Relaxed structures from a DFT study of Al on Si's site next to Ga on Si's site in Si (Fd-3m)

They can include metastable forms and reference structures, such as a clean host or a free molecule. Learned potentials proposed many of the starting structures, and made any amorphous part.

A periodic cell (AlGaSi254), relaxed in r2SCAN:
256
Lattice="-10.8885 10.8885 10.8885 10.8885 -10.8885 10.8885 10.8885 10.8885 -10.8885" pbc="T T T"
Si 9.527 9.529 -9.528
Si 10.894 8.174 -8.167
Si 9.536 6.817 -6.806
Si 6.805 14.967 -6.802
Si 8.157 8.168 -5.453
Si 5.446 5.449 -5.443
Si 8.165 13.607 -5.445
Si 5.446 16.31 -5.422
Si 4.087 4.086 -4.08
Si 9.529 4.085 -4.081
Si 14.972 4.083 -4.083
Si 6.803 6.809 -4.082
Si 12.245 6.805 -4.088
Si 9.511 9.529 -4.098
Si 6.792 12.249 -4.092
Si 4.08 14.957 -4.068
Si 5.446 2.723 -2.717
Si 16.334 2.727 -2.72
Si 2.72 5.446 -2.72
Si 8.162 5.443 -2.723
Si 13.602 5.442 -2.724
Si 5.441 8.167 -2.721
Si 10.866 8.163 -2.744
Si 2.72 10.887 -2.721
Si 8.147 10.887 -2.739
Si 5.442 13.601 -2.714
Si 2.722 16.316 -2.704
Si 4.081 1.362 -1.36
Si 14.973 1.362 -1.362
Si 6.803 4.084 -1.357
Si 12.245 4.078 -1.361
Si 4.082 6.806 -1.36
Si 9.522 6.803 -1.363
Si 14.951 6.811 -1.356
Si 6.802 9.527 -1.361
Si 12.213 9.528 -1.394
Si 4.081 12.243 -1.355
Si 9.498 12.252 -1.386
Si 6.801 14.972 -1.36
Si 9.536 1.36 -1.349
Si 1.361 14.962 -1.349
Si 5.44 -0.002 0
Si 10.894 -0.001 0.008
Si 16.331 0.001 0.001
Si 2.718 2.723 -0.001
Si 8.157 2.713 0.002
Si 13.61 2.722 0
Si 5.441 5.445 0.002
Si 10.866 5.422 -0.002
Si 2.72 8.167 0.001
Si 8.163 8.165 -0.001
Si 13.51 8.152 -0.014
Si -0.001 10.887 0
Si 5.443 10.887 0.003
Si 10.849 10.891 -0.039
Si 2.722 13.604 0.008
Si 8.16 13.612 -0.002
Si 0.008 16.34 0.002
Si 4.082 -1.361 1.361
Si 9.527 -1.362 1.363
Si 14.97 -1.361 1.362
Si 1.359 1.362 1.36
Si 6.798 1.355 1.363
Si 12.251 1.361 1.364
Si 17.694 1.362 1.359
Si -1.362 4.083 1.36
Si 4.08 4.083 1.361
Si 9.511 4.069 1.363
Si 14.967 4.082 1.365
Si 1.359 6.804 1.359
Si 6.802 6.805 1.361
Si 12.213 6.772 1.362
Si -1.361 9.531 1.365
Si 4.082 9.528 1.362
Si 9.525 9.525 1.359
Si 1.359 12.247 1.364
Si 6.804 12.25 1.363
Si -1.348 14.986 1.363
Si 4.083 14.971 1.363
Si 1.366 17.699 1.362
Si 5.443 -2.722 2.723
Si 10.886 -2.723 2.725
Si 16.329 -2.723 2.721
Si 2.72 0.001 2.722
Si 8.165 -0.002 2.723
Si 13.609 0 2.723
Si 19.053 0.001 2.721
Si -0.001 2.722 2.723
Si 5.436 2.716 2.721
Si 10.887 2.72 2.723
Si 16.332 2.722 2.722
Si -2.721 5.441 2.73
Si 2.72 5.445 2.721
Si 8.147 5.427 2.722
Si 13.607 5.442 2.725
Si 10.849 8.127 2.725
Si -0.001 8.166 2.721
Si 5.443 8.169 2.721
Si -2.721 10.891 2.725
Si 2.721 10.889 2.723
Si 8.164 10.886 2.72
Si 0 13.611 2.723
Si 5.444 13.612 2.725
Si 2.723 16.333 2.723
Si -2.706 16.35 2.721
Si 4.084 -4.084 4.084
Si 14.969 -4.083 4.084
Si 1.363 -1.358 4.084
Si 6.805 -1.363 4.084
Si 12.248 -1.363 4.084
Si 17.687 -1.36 4.077
Si -1.362 1.36 4.082
Si 4.079 1.358 4.084
Si 9.526 1.36 4.083
Si 14.968 1.361 4.081
Si 1.361 4.083 4.082
Si 6.792 4.074 4.083
Si 12.246 4.081 4.086
Si -1.357 6.805 4.087
Si 4.081 6.811 4.078
Si 9.498 6.78 4.086
Si 14.97 6.772 4.118
Si 12.224 9.415 4.107
Si -4.051 9.528 4.118
Si 1.359 9.53 4.081
Si 6.804 9.529 4.085
Si -1.36 12.252 4.086
Si 4.083 12.25 4.084
Si -4.059 14.999 4.086
Si 1.361 14.972 4.083
Si 5.445 -5.443 5.449
Si 2.722 -2.723 5.444
Si 8.164 -2.724 5.449
Si 13.607 -2.723 5.446
Si -0.002 0 5.443
Si 5.444 -0.001 5.444
Si 10.887 0 5.445
Si 16.324 -0.001 5.438
Si 2.721 2.723 5.443
Si 8.165 2.722 5.441
Si 13.609 2.72 5.445
Si 0.002 5.444 5.444
Si 10.884 5.44 5.448
Si 5.442 5.452 5.435
Si 2.722 8.174 5.438
Si 8.16 8.164 5.446
Si 0 10.889 5.445
Si 5.444 10.891 5.446
Si 10.893 10.866 5.438
Si -2.719 13.614 5.448
Si 2.72 13.611 5.445
Si -0.001 16.332 5.441
Si 13.607 8.127 5.483
Si -2.701 8.163 5.466
Si -5.406 10.891 5.483
Si 6.798 -4.077 6.816
Si 12.246 -4.088 6.804
Si 4.079 -1.358 6.804
Si 9.527 -1.362 6.805
Si 14.968 -1.362 6.805
Si 1.357 1.363 6.804
Si 6.804 1.364 6.801
Si 12.249 1.36 6.806
Si -1.364 4.085 6.802
Si 4.081 4.098 6.791
Si 9.525 4.08 6.807
Si -4.082 6.803 6.81
Si 1.361 6.817 6.796
Si 6.8 6.806 6.807
Si 12.246 6.78 6.833
Si -6.804 9.525 6.807
Si -1.348 9.529 6.82
Si 4.082 9.53 6.805
Si 9.523 9.522 6.809
Si 1.361 12.249 6.806
Si -4.059 12.252 6.833
Si 6.809 12.252 6.804
Si 5.446 2.744 8.144
Si 2.722 5.462 8.149
Si 8.163 -5.442 8.169
Si 5.43 -2.71 8.182
Si 10.883 -2.724 8.168
Si 2.719 0.002 8.165
Si 8.168 0.007 8.164
Si -0.005 2.725 8.163
Si 10.89 2.722 8.166
Si -2.722 5.443 8.17
Si 8.166 5.447 8.166
Si -5.444 8.165 8.169
Si 0.008 8.168 8.174
Si 5.442 8.168 8.167
Si 10.886 8.164 8.172
Si -8.165 10.886 8.167
Si -2.706 10.888 8.185
Si 2.722 10.889 8.167
Si 8.164 10.889 8.168
Si -0.001 13.607 8.167
Si 9.528 -9.525 9.523
Si 6.798 -6.795 9.534
Si 12.246 -6.807 9.523
Si 9.516 -4.077 9.534
Si 12.248 -1.363 9.527
Si 6.799 -1.342 9.532
Si 4.081 1.396 9.495
Si 9.531 1.364 9.527
Si 1.357 4.111 9.502
Si 6.806 4.087 9.525
Si -6.806 6.805 9.53
Si -1.363 6.809 9.528
Si 4.082 6.807 9.527
Si 9.525 6.806 9.531
Si -9.529 9.529 9.528
Si -4.084 9.527 9.53
Si 1.366 9.528 9.533
Si 6.803 9.527 9.529
Si 2.719 2.76 10.849
Si 10.886 -10.886 10.888
Si 8.164 -8.162 10.887
Si 5.43 -5.428 10.901
Si 10.883 -5.443 10.887
Si 8.149 -2.71 10.901
Si 5.458 0.098 10.874
Si 8.188 2.743 10.886
Si -5.446 5.445 10.891
Si -0.002 5.449 10.886
Si 5.444 5.446 10.887
Si -8.166 8.169 10.888
Si -2.724 8.167 10.891
Si 2.723 8.166 10.892
Si 8.165 8.168 10.89
Ga 4.248 -1.527 12.083
Si 1.336 1.385 12.137
Si -1.365 4.086 12.245
Si 4.084 4.084 12.248
Si -4.085 6.806 12.25
Si 6.805 6.807 12.25
Si 6.799 -4.078 12.269
Si 6.837 1.396 12.251
Si 1.359 6.805 12.251
Si 0.005 2.716 13.589
Si 5.482 2.76 13.613
Si -2.725 5.446 13.612
Si 2.724 5.445 13.608
Si 5.457 -2.736 13.71
Al 2.617 0.104 13.715
Si -1.345 1.348 14.959
Si 4.194 1.384 14.996
Si -4.08 4.081 14.974
Si 1.372 4.065 14.959
Si -1.361 6.8 14.974
Si -2.712 2.715 16.326
Si 2.743 2.716 16.327
Si 0.005 5.432 16.326
Si 1.372 1.348 17.676
Si -1.36 4.081 17.692
Si 0.005 2.715 19.044

A periodic cell (AlGaSi254, charge -1, net moment 1 μB), relaxed in r2SCAN:
256
Lattice="-10.8885 10.8885 10.8885 10.8885 -10.8885 10.8885 10.8885 10.8885 -10.8885" pbc="T T T"
Si 9.527 9.529 -9.528
Si 10.893 8.173 -8.166
Si 9.534 6.814 -6.806
Si 8.159 8.168 -5.451
Si 5.445 5.445 -5.442
Si 10.889 5.445 -5.445
Si 8.165 13.609 -5.445
Si 5.441 16.318 -5.43
Si 4.08 4.092 -4.074
Si 9.528 4.083 -4.082
Si 6.803 6.807 -4.083
Si 12.247 6.804 -4.084
Si 9.515 9.527 -4.094
Si 6.795 12.248 -4.091
Si 4.083 14.961 -4.071
Si 5.445 2.724 -2.72
Si 10.889 2.721 -2.721
Si 16.334 2.726 -2.721
Si 8.164 5.444 -2.721
Si 13.61 5.435 -2.731
Si 2.722 5.451 -2.715
Si 5.443 8.168 -2.72
Si 10.873 8.168 -2.737
Si 2.72 10.887 -2.721
Si 8.151 10.889 -2.736
Si 5.442 13.603 -2.716
Si 2.721 16.319 -2.708
Si 4.081 1.361 -1.363
Si 9.534 1.36 -1.351
Si 14.972 1.363 -1.361
Si 6.803 4.083 -1.359
Si 12.247 4.082 -1.362
Si 4.081 6.81 -1.356
Si 9.525 6.804 -1.362
Si 14.946 6.803 -1.362
Si 6.805 9.527 -1.36
Si 12.225 9.522 -1.377
Si 4.082 12.244 -1.356
Si 9.507 12.248 -1.379
Si 1.361 14.964 -1.351
Si 6.803 14.971 -1.359
Si 10.893 0 0.007
Si 16.329 0.001 0.003
Si 2.72 2.723 -0.002
Si 8.159 2.715 0.002
Si 13.611 2.725 0.001
Si 5.443 5.446 0.002
Si 10.873 5.429 0.002
Si 13.551 8.147 -0.019
Si 2.72 8.169 0.003
Si 8.168 8.168 0.002
Si 5.445 10.887 0.003
Si 10.866 10.897 -0.027
Si 2.721 13.605 0.007
Si 0.006 16.339 0.002
Si 4.081 -1.36 1.361
Si 9.527 -1.362 1.363
Si 14.97 -1.362 1.362
Si 1.362 1.359 1.36
Si 6.799 1.356 1.362
Si 12.252 1.363 1.364
Si 17.693 1.363 1.361
Si -1.356 4.077 1.362
Si 4.08 4.083 1.361
Si 9.515 4.072 1.361
Si 14.969 4.088 1.363
Si 1.358 6.805 1.36
Si 6.805 6.805 1.361
Si 12.225 6.789 1.356
Si 4.082 9.528 1.362
Si 9.533 9.527 1.361
Si 1.358 12.246 1.364
Si 6.807 12.25 1.363
Si -1.351 14.983 1.361
Si 4.083 14.971 1.363
Si 1.366 17.699 1.362
Si 5.441 -2.72 2.724
Si 10.887 -2.725 2.724
Si 2.722 -0.001 2.723
Si 8.165 -0.001 2.724
Si 13.61 0 2.722
Si 19.053 0.001 2.721
Si 0.003 2.718 2.722
Si 5.437 2.716 2.722
Si 10.888 2.723 2.723
Si 16.332 2.725 2.721
Si -2.714 5.435 2.722
Si 2.72 5.445 2.721
Si 8.151 5.43 2.723
Si 13.609 5.451 2.723
Si 10.866 8.139 2.732
Si -0.004 8.166 2.721
Si 5.445 8.169 2.721
Si 2.721 10.888 2.722
Si 8.17 10.887 2.721
Si -0.002 13.61 2.723
Si 5.446 13.611 2.724
Si -2.709 16.346 2.723
Si 2.722 16.333 2.724
Si 4.083 -4.083 4.086
Si 9.526 -4.087 4.086
Si 14.969 -4.086 4.084
Si 1.363 -1.359 4.085
Si 6.805 -1.362 4.086
Si 12.251 -1.362 4.081
Si 17.688 -1.361 4.078
Si -1.361 1.36 4.083
Si 4.08 1.358 4.085
Si 9.528 1.361 4.083
Si 14.968 1.363 4.081
Si -4.083 4.082 4.086
Si 1.361 4.082 4.083
Si 6.795 4.075 4.082
Si 12.249 4.086 4.083
Si -1.361 6.804 4.086
Si 4.082 6.81 4.078
Si 9.507 6.787 4.082
Si 14.976 6.789 4.107
Si -4.068 9.522 4.107
Si 1.358 9.53 4.081
Si 6.807 9.529 4.084
Si 12.222 9.458 4.11
Si -1.365 12.249 4.083
Si 4.083 12.247 4.081
Si -4.066 14.991 4.082
Si 1.36 14.971 4.083
Si 5.445 -5.444 5.448
Si 2.722 -2.722 5.447
Si 8.165 -2.724 5.448
Si 13.608 -2.725 5.445
Si -0.001 0.001 5.445
Si 5.443 -0.001 5.447
Si 10.892 -0.001 5.44
Si 16.325 -0.001 5.439
Si 2.72 2.722 5.445
Si 8.165 2.721 5.443
Si 13.609 2.723 5.445
Si 0.001 5.445 5.443
Si 10.885 5.443 5.447
Si 5.442 5.45 5.437
Si 2.721 8.173 5.439
Si 8.164 8.164 5.446
Si -0.002 10.889 5.445
Si 5.445 10.89 5.445
Si 10.886 10.864 5.446
Si -2.722 13.613 5.447
Si 2.722 13.606 5.44
Si 13.601 8.139 5.466
Si -2.708 8.168 5.459
Si -5.418 10.897 5.466
Si 9.527 -6.806 6.805
Si 6.798 -4.077 6.816
Si 12.246 -4.087 6.806
Si 4.08 -1.359 6.81
Si 9.533 -1.36 6.799
Si 14.969 -1.362 6.805
Si 1.361 1.36 6.809
Si 6.806 1.363 6.804
Si 12.25 1.361 6.805
Si -1.362 4.083 6.804
Si 4.083 4.095 6.795
Si 9.526 4.082 6.806
Si -4.083 6.804 6.807
Si 1.361 6.815 6.798
Si 6.802 6.806 6.806
Si 12.25 6.787 6.825
Si -1.351 9.527 6.817
Si 4.083 9.529 6.805
Si 9.518 9.529 6.815
Si -4.066 12.248 6.825
Si 1.36 12.248 6.805
Si 6.808 12.252 6.806
Si 4.081 14.965 6.799
Si 8.164 -5.443 8.168
Si 5.435 -2.714 8.183
Si 10.884 -2.724 8.167
Si 2.72 0.001 8.173
Si 8.175 -0.001 8.157
Si -0.003 2.724 8.166
Si 5.441 2.736 8.152
Si 10.889 2.721 8.168
Si -2.723 5.444 8.168
Si 8.165 5.445 8.167
Si 2.721 5.458 8.153
Si -5.447 8.168 8.164
Si 0.006 8.168 8.173
Si 5.442 8.167 8.168
Si 10.886 8.164 8.168
Si -2.709 10.889 8.181
Si 2.722 10.89 8.168
Si 8.159 10.887 8.173
Si 9.526 -9.525 9.524
Si 6.798 -6.795 9.534
Si 12.246 -6.806 9.524
Si 9.516 -4.077 9.534
Si 12.246 -1.362 9.528
Si 6.806 -1.337 9.526
Si 4.088 1.384 9.512
Si 9.528 1.363 9.527
Si 1.362 4.103 9.51
Si 6.806 4.084 9.527
Si -6.806 6.805 9.527
Si -1.362 6.807 9.529
Si 4.083 6.805 9.528
Si 9.527 6.806 9.53
Si -4.084 9.527 9.528
Si 1.365 9.528 9.533
Si 6.8 9.528 9.533
Si 10.887 -10.887 10.887
Si 8.165 -8.163 10.887
Si 5.435 -5.428 10.897
Si 10.884 -5.444 10.887
Si 8.149 -2.714 10.897
Si 10.885 -0.001 10.889
Si 5.462 0.058 10.87
Si -2.724 2.724 10.887
Si 2.712 2.744 10.862
Si 8.18 2.736 10.891
Si -5.446 5.446 10.889
Si -0.003 5.446 10.887
Si 5.442 5.441 10.89
Si -8.166 8.169 10.887
Si -2.725 8.168 10.889
Si 2.722 8.164 10.892
Si 8.164 8.167 10.89
Si -5.448 10.887 10.887
Ga 4.179 -1.458 12.153
Si 1.334 1.387 12.18
Si 6.82 1.384 12.244
Si 4.083 4.076 12.25
Si 6.804 6.805 12.25
Si 6.806 -4.085 12.274
Si 9.522 -1.359 12.252
Si -1.371 4.092 12.252
Si -4.089 6.81 12.251
Si 1.36 6.803 12.251
Al 2.688 0.033 13.644
Si 8.159 0.001 13.612
Si -0.002 2.723 13.587
Si 5.47 2.744 13.62
Si 2.723 5.44 13.609
Si -2.73 5.451 13.61
Si 5.44 8.164 13.61
Si 5.462 -2.741 13.669
Si -1.346 1.354 14.965
Si 4.152 1.387 14.998
Si -4.081 4.083 14.975
Si 1.367 4.067 14.965
Si -2.713 2.716 16.327
Si 2.745 2.723 16.334
Si 0.005 5.434 16.327
Si 4.082 -1.361 17.687
Si 1.367 1.354 17.678
Si 0.005 2.716 19.045
Si 2.723 -0.002 19.051
Si 1.36 -1.36 20.414

A periodic cell (AlGaSi254, charge -2), relaxed in r2SCAN:
256
Lattice="-10.8885 10.8885 10.8885 10.8885 -10.8885 10.8885 10.8885 10.8885 -10.8885" pbc="T T T"
Si 9.536 9.528 -9.528
Si 10.9 8.167 -8.167
Si 8.171 10.888 -8.167
Si 9.532 6.81 -6.809
Si 6.808 9.528 -6.806
Si 10.888 5.444 -5.444
Si 16.325 5.424 -5.424
Si 8.166 8.165 -5.442
Si 5.444 10.888 -5.444
Si 10.868 10.881 -5.424
Si 9.526 4.083 -4.082
Si 14.974 4.067 -4.067
Si 6.806 6.804 -4.084
Si 12.253 6.81 -4.088
Si 4.083 9.527 -4.083
Si 9.511 9.53 -4.067
Si 6.803 12.251 -4.081
Si 5.419 2.737 -2.737
Si 10.882 2.717 -2.717
Si 16.332 2.711 -2.711
Si 8.161 5.438 -2.717
Si 13.609 5.443 -2.723
Si 5.443 8.163 -2.721
Si 10.886 8.165 -2.723
Si 2.726 10.889 -2.718
Si 8.155 10.888 -2.711
Si 5.444 13.614 -2.721
Si 2.73 16.324 -2.731
Si 4.085 1.381 -1.381
Si 9.513 1.36 -1.36
Si 14.97 1.355 -1.354
Si 1.357 4.087 -1.353
Si 6.804 4.069 -1.36
Si 12.248 4.084 -1.362
Si 4.084 6.799 -1.36
Si 9.528 6.804 -1.362
Si 1.366 9.527 -1.356
Si 6.798 9.526 -1.354
Si 4.083 12.253 -1.359
Si 4.068 17.692 -1.372
Si 0.015 -0.002 0.002
Ga 5.469 0.025 -0.025
Si 10.878 0 0
Si 16.334 -0.002 0.002
Si 2.719 2.717 -0.015
Si 8.18 2.737 0.025
Si 13.607 2.721 0.001
Si 5.443 5.434 0
Si 10.903 5.459 0.003
Si 2.724 8.163 0.001
Si 8.165 8.163 0.001
Si 0 10.889 0.001
Si 5.442 10.89 0.002
Si 2.722 13.616 0.001
Si 2.684 19.017 -0.022
Si 1.342 17.676 1.34
Al 4.078 -1.365 1.366
Si 9.511 -1.359 1.36
Si 14.97 -1.359 1.359
Si 1.359 1.372 1.376
Si 6.824 1.381 1.359
Si 12.243 1.36 1.36
Si 17.697 1.359 1.36
Si 4.084 4.067 1.36
Si 9.546 4.102 1.354
Si 14.97 4.083 1.361
Si 1.362 6.801 1.362
Si 6.804 6.799 1.36
Si 12.26 6.816 1.361
Si -1.362 9.528 1.362
Si 4.085 9.526 1.359
Si 9.527 9.527 1.361
Si 1.361 12.252 1.36
Si 6.803 12.253 1.36
Si 4.083 14.981 1.361
Si 10.879 -2.718 2.718
Si 16.334 -2.716 2.716
Si 8.16 0.015 2.724
Si 13.606 -0.001 2.719
Si -0.009 2.732 2.714
Si 5.459 2.717 2.724
Si 10.885 2.724 2.723
Si 16.333 2.718 2.718
Si 2.726 5.436 2.718
Si 8.168 5.441 2.723
Si 13.612 5.446 2.724
Si 0.002 8.165 2.721
Si 5.442 8.163 2.719
Si 10.89 8.168 2.724
Si -2.724 10.887 2.725
Si 2.728 10.89 2.716
Si 8.162 10.889 2.718
Si -0.002 13.611 2.724
Si 5.443 13.616 2.722
Si -2.722 16.331 2.724
Si 2.722 16.345 2.721
Si 5.466 -2.76 2.76
Si 2.684 0.022 2.76
Si 4.104 -4.101 4.101
Si 9.525 -4.083 4.083
Si 14.972 -4.073 4.073
Si 6.816 -1.375 4.085
Si 12.245 -1.362 4.082
Si 1.342 -1.339 4.102
Si -1.359 1.363 4.085
Si 4.068 1.372 4.085
Si 9.531 1.353 4.087
Si 14.97 1.356 4.078
Si 1.36 4.081 4.083
Si 6.797 4.087 4.087
Si 12.248 4.082 4.082
Si 17.692 4.08 4.079
Si -1.363 6.807 4.084
Si 4.082 6.801 4.082
Si 9.525 6.805 4.082
Si -4.085 9.529 4.089
Si 1.371 9.528 4.073
Si 6.799 9.527 4.078
Si 9.523 12.248 4.079
Si -1.361 12.251 4.085
Si 4.083 12.252 4.083
Si -4.083 14.973 4.085
Si 1.365 14.977 4.079
Si 10.887 -5.443 5.443
Si 16.329 -5.429 5.429
Si 2.722 -2.721 5.433
Si 13.608 -2.72 5.442
Si 5.442 -0.002 5.429
Si -2.722 2.721 5.443
Si 8.165 2.722 5.441
Si 13.612 2.716 5.438
Si 0.001 5.444 5.443
Si 10.889 5.446 5.445
Si 16.335 5.438 5.439
Si -2.721 8.165 5.447
Si 2.723 8.165 5.442
Si 8.159 8.168 5.438
Si 0.014 10.886 5.429
Si 5.443 10.889 5.444
Si 10.881 10.891 5.439
Si 2.72 13.611 5.446
Si 8.175 -2.714 5.453
Si 10.893 0.003 5.451
Si 2.73 2.732 5.453
Si 5.446 5.45 5.451
Si -5.445 10.888 5.454
Si -2.728 13.605 5.451
Si 9.528 -6.807 6.807
Si 14.979 -6.786 6.787
Si 6.807 -4.085 6.803
Si 12.25 -4.084 6.807
Si 4.083 -1.361 6.796
Si 9.537 -1.363 6.814
Si 1.359 1.363 6.803
Si 6.8 1.357 6.797
Si 12.254 1.359 6.809
Si -1.363 4.085 6.807
Si 4.081 4.094 6.814
Si 9.525 4.082 6.804
Si 14.969 4.074 6.795
Si -4.092 6.802 6.802
Si 1.36 6.807 6.807
Si 6.803 6.81 6.809
Si 12.249 6.805 6.808
Si -6.804 9.529 6.822
Si -1.343 9.535 6.787
Si 4.082 9.528 6.806
Si 9.518 9.525 6.795
Si -4.085 12.248 6.82
Si 6.806 12.248 6.808
Si 1.359 12.251 6.805
Si 10.891 -8.167 8.167
Si 8.165 -5.443 8.166
Si 13.609 -5.447 8.164
Si 5.443 -2.722 8.161
Si 10.894 -2.721 8.173
Si 2.722 -0.001 8.161
Si 8.165 0.001 8.163
Si 0.001 2.721 8.166
Si 5.444 2.721 8.163
Si 10.889 2.722 8.167
Si -2.723 5.448 8.167
Si 8.166 5.445 8.167
Si 2.723 5.45 8.173
Si -5.429 8.164 8.172
Si -0.004 8.165 8.164
Si 5.444 8.171 8.17
Si 10.879 8.175 8.157
Si -8.169 10.904 8.172
Si -2.708 10.864 8.152
Si 2.719 10.887 8.167
Si 8.169 10.889 8.167
Si 9.535 -9.532 9.532
Si 6.806 -6.807 9.529
Si 4.083 -4.083 9.525
Si 9.523 -4.079 9.529
Si 1.361 -1.36 9.525
Si 6.803 -1.36 9.524
Si -1.364 1.363 9.529
Si 4.083 1.359 9.524
Si 9.525 1.359 9.526
Si -4.088 4.092 9.532
Si 1.365 4.08 9.529
Si 6.803 4.081 9.526
Si 12.247 4.086 9.526
Si -1.358 6.802 9.536
Si 4.082 6.811 9.533
Si 9.53 6.804 9.526
Si -4.064 9.53 9.508
Si 1.354 9.529 9.528
Si 6.808 9.528 9.53
Si 12.248 9.513 9.516
Si 8.169 -8.167 10.888
Si 5.443 -5.444 10.888
Si 10.881 -5.439 10.886
Si 2.728 -2.716 10.887
Si 8.162 -2.718 10.888
Si 0 -0.001 10.888
Si 5.442 -0.002 10.887
Si -2.723 2.726 10.888
Si 2.726 2.718 10.888
Si 8.155 2.711 10.889
Si 0.005 5.438 10.886
Si 5.444 5.445 10.889
Si 10.868 5.424 10.896
Si -5.447 5.46 10.89
Si -2.728 8.164 10.873
Si 2.718 8.169 10.89
Si 8.171 8.167 10.89
Si 9.511 4.067 12.247
Si 6.808 6.806 12.249
Si 9.518 -6.795 12.252
Si 6.799 -4.078 12.25
Si 4.085 -1.359 12.251
Si 1.366 1.356 12.25
Si 6.798 1.355 12.251
Si -1.351 4.075 12.252
Si 4.083 4.083 12.251
Si -4.073 6.804 12.264
Si 1.357 6.806 12.25
Si 8.159 -5.438 13.609
Si 5.442 -2.719 13.614
Si 2.724 -0.001 13.614
Si 0.005 2.716 13.609
Si 5.443 2.721 13.614
Si -2.713 5.435 13.602
Si 2.72 5.446 13.609
Si 4.082 -4.082 14.976
Si 1.362 -1.362 14.976
Si 4.084 1.36 14.978
Si -4.082 4.086 14.974
Si 1.362 4.082 14.972
Si 2.726 -2.718 16.341
Si -2.723 2.722 16.332
Si 2.72 2.724 16.336
Si 1.357 1.353 17.69
